Relaxed surfaces of CuV2O6 (P-1)

Miller indices refer to the conventional cell with roughly a = 3.7 Å, b = 5.0 Å, c = 6.8 Å, alpha = 76.7°, beta = 85.4°, gamma = 74.0°. A slab's termination, or an adsorbate's site, needn't be the most stable one. Unless it was free, the lattice is the bulk crystal's, which may come from another functional.

A (010) slab with H added as an adsorbate (4 Cu, 1 H, 24 O and 8 V atoms, net moment 0.6 μB), relaxed in r2SCAN+U with the first 13 atoms held:
37
Lattice="7.1961 0 0 3.1901 6.6611 0 0 0 23.7883" pbc="T T F"
O 6.93 4.617 6.561
O 3.304 4.644 6.705
Cu 6.383 6.333 6.774
O 4.756 0.601 7.192
O 1.746 0.664 7.198
V 6.895 3.993 8.124
V 3.292 4.097 8.192
O 6.888 2.036 8.276
O 5.12 3.54 8.358
O 8.667 3.531 8.372
V 5.07 1.583 8.506
V 1.513 1.617 8.559
O 3.294 2.176 8.664
O 6.892 5.23 9.266
O 3.239 5.369 9.32
O 5.145 0.744 9.934
O 1.454 0.813 10.011
Cu 8.288 5.634 10.528
Cu 4.588 5.699 10.643
O 4.489 3.932 11.299
O 8.2 3.923 11.311
O 9.577 6.107 11.944
O 5.893 6.103 12.031
O 6.354 2.469 12.606
V 4.561 3.064 12.706
V 8.146 3.057 12.72
O 2.746 2.571 12.894
O 4.568 1.086 13.03
V 6.346 0.582 13.107
O 0.921 1.108 13.087
V 2.742 0.639 13.196
O 4.749 4.043 14.018
O 7.96 4.038 14.056
Cu 6.388 4.902 14.5
O 2.751 0.03 14.735
H 9.378 5.497 14.687
O 9.512 6.461 14.674

A (010) slab with H added as an adsorbate (4 Cu, 1 H, 24 O and 8 V atoms, net moment 0.8 μB), relaxed in r2SCAN+U with the first 13 atoms held:
37
Lattice="7.1961 0 0 3.1901 6.6611 0 0 0 23.7883" pbc="T T F"
O 6.93 4.617 6.561
O 3.304 4.644 6.705
Cu 6.383 6.333 6.774
O 4.756 0.601 7.192
O 1.746 0.664 7.198
V 6.895 3.993 8.124
V 3.292 4.097 8.192
O 6.888 2.036 8.276
O 5.12 3.54 8.358
O 8.667 3.531 8.372
V 5.07 1.583 8.506
V 1.513 1.617 8.559
O 3.294 2.176 8.664
O 6.901 5.232 9.252
O 3.236 5.375 9.302
O 5.147 0.748 9.928
O 1.451 0.805 10
Cu 8.225 5.651 10.592
Cu 4.45 5.72 10.706
O 4.342 3.895 11.379
O 8.038 3.949 11.39
O 9.517 6.052 11.954
O 5.712 6.082 12.095
O 4.393 1.164 12.836
V 4.435 3.108 12.797
V 8.029 3.169 12.848
O 0.825 1.24 12.859
O 6.176 2.656 12.938
V 6.233 0.639 13.083
O 2.645 2.722 13.123
V 2.593 0.727 13.154
O 7.827 4.152 14.172
O 4.579 4.269 14.206
H 3.836 4.866 14.406
O 9.498 6.646 14.532
Cu 6.388 5.142 14.615
O 2.542 0.202 14.723

A (010) slab with H added as an adsorbate (4 Cu, 1 H, 24 O and 8 V atoms, net moment 0.6 μB), relaxed in r2SCAN+U with the first 13 atoms held:
37
Lattice="7.1961 0 0 3.1901 6.6611 0 0 0 23.7883" pbc="T T F"
O 6.93 4.617 6.561
O 3.304 4.644 6.705
Cu 6.383 6.333 6.774
O 4.756 0.601 7.192
O 1.746 0.664 7.198
V 6.895 3.993 8.124
V 3.292 4.097 8.192
O 6.888 2.036 8.276
O 5.12 3.54 8.358
O 8.667 3.531 8.372
V 5.07 1.583 8.506
V 1.513 1.617 8.559
O 3.294 2.176 8.664
O 6.903 5.231 9.263
O 3.237 5.354 9.333
O 5.148 0.745 9.929
O 1.447 0.807 10.001
Cu 8.225 5.644 10.57
Cu 4.516 5.722 10.699
O 8.017 3.885 11.382
O 4.418 3.98 11.433
O 9.399 6.083 11.995
O 5.805 6.141 12.078
V 8.003 3.152 12.833
O 0.82 1.236 12.857
O 4.41 1.261 12.874
V 4.413 3.223 12.899
V 6.208 0.674 13.114
V 2.633 0.767 13.148
O 6.251 2.698 13.093
O 2.581 2.771 13.119
O 4.518 4.264 14.18
O 7.872 4.35 14.223
H 8.576 5.037 14.358
O 9.341 6.632 14.555
O 2.613 0.234 14.707
Cu 6.14 5.058 14.682

A (010) slab with H added as an adsorbate (4 Cu, 1 H, 24 O and 8 V atoms, net moment 0.7 μB), relaxed in r2SCAN+U with the first 13 atoms held:
37
Lattice="7.1961 0 0 3.1901 6.6611 0 0 0 23.7883" pbc="T T F"
O 6.93 4.617 6.561
O 3.304 4.644 6.705
Cu 6.383 6.333 6.774
O 4.756 0.601 7.192
O 1.746 0.664 7.198
V 6.895 3.993 8.124
V 3.292 4.097 8.192
O 6.888 2.036 8.276
O 5.12 3.54 8.358
O 8.667 3.531 8.372
V 5.07 1.583 8.506
V 1.513 1.617 8.559
O 3.294 2.176 8.664
O 6.89 5.255 9.229
O 3.24 5.364 9.322
O 5.148 0.747 9.935
O 1.432 0.814 10.006
Cu 8.24 5.626 10.566
Cu 4.575 5.712 10.637
O 8.068 3.842 11.196
O 4.545 3.97 11.328
O 5.995 6.199 11.934
O 9.424 5.951 12.047
O 6.281 2.381 12.587
V 8.069 2.985 12.61
O 2.738 2.521 12.727
V 4.562 3.064 12.718
O 0.946 1.054 12.974
V 2.74 0.662 13.136
V 6.323 0.491 13.204
O 4.481 1.033 13.375
O 7.893 3.97 13.931
O 4.768 4.053 14
Cu 6.486 4.986 14.426
O 9.759 6.527 14.661
O 5.578 6.606 14.824
H 4.628 6.454 14.997

A (010) slab with H added as an adsorbate (4 Cu, 1 H, 24 O and 8 V atoms, net moment 0.6 μB), relaxed in r2SCAN+U with the first 13 atoms held:
37
Lattice="7.1961 0 0 3.1901 6.6611 0 0 0 23.7883" pbc="T T F"
O 6.93 4.617 6.561
O 3.304 4.644 6.705
Cu 6.383 6.333 6.774
O 4.756 0.601 7.192
O 1.746 0.664 7.198
V 6.895 3.993 8.124
V 3.292 4.097 8.192
O 6.888 2.036 8.276
O 5.12 3.54 8.358
O 8.667 3.531 8.372
V 5.07 1.583 8.506
V 1.513 1.617 8.559
O 3.294 2.176 8.664
O 6.904 5.233 9.262
O 3.247 5.376 9.309
O 5.151 0.744 9.932
O 1.46 0.816 10.014
Cu 8.302 5.633 10.523
Cu 4.582 5.702 10.647
O 4.483 3.928 11.285
O 8.209 3.923 11.301
O 9.602 6.112 11.929
O 5.854 6.099 12.059
O 6.363 2.451 12.561
V 4.556 3.044 12.683
V 8.136 3.059 12.711
O 2.739 2.548 12.864
O 4.571 1.088 13
V 6.362 0.579 13.102
V 2.753 0.638 13.213
O 0.918 1.121 13.185
O 4.763 3.995 14.01
O 7.966 4.058 14.036
Cu 6.366 4.877 14.52
H 9.2 5.471 14.6
O 9.446 6.416 14.641
O 2.807 0.023 14.749

A (010) slab (4 Cu, 24 O and 8 V atoms), relaxed in r2SCAN+U with the first 13 atoms held:
36
Lattice="7.1961 0 0 3.1901 6.6611 0 0 0 23.7883" pbc="T T F"
O 6.93 4.617 6.561
O 3.304 4.644 6.705
Cu 6.383 6.333 6.774
O 4.756 0.601 7.192
O 1.746 0.664 7.198
V 6.895 3.993 8.124
V 3.292 4.097 8.192
O 6.888 2.036 8.276
O 5.12 3.54 8.358
O 8.667 3.531 8.372
V 5.07 1.583 8.506
V 1.513 1.617 8.559
O 3.294 2.176 8.664
O 6.905 5.251 9.225
O 3.244 5.387 9.285
O 5.151 0.744 9.922
O 1.449 0.813 10.002
Cu 8.221 5.639 10.585
Cu 4.459 5.729 10.703
O 8.043 3.892 11.285
O 4.34 3.961 11.36
O 9.436 5.981 12.004
O 5.775 6.116 12.064
O 6.197 2.53 12.621
V 7.978 3.089 12.728
V 4.421 3.124 12.778
O 0.824 1.174 12.921
O 4.37 1.168 12.923
O 2.603 2.67 13.011
V 6.198 0.611 13.097
V 2.596 0.714 13.165
O 7.746 4.043 14.087
O 4.736 4.107 14.092
Cu 6.298 5.034 14.512
O 6.177 0.068 14.586
O 2.567 0.091 14.728
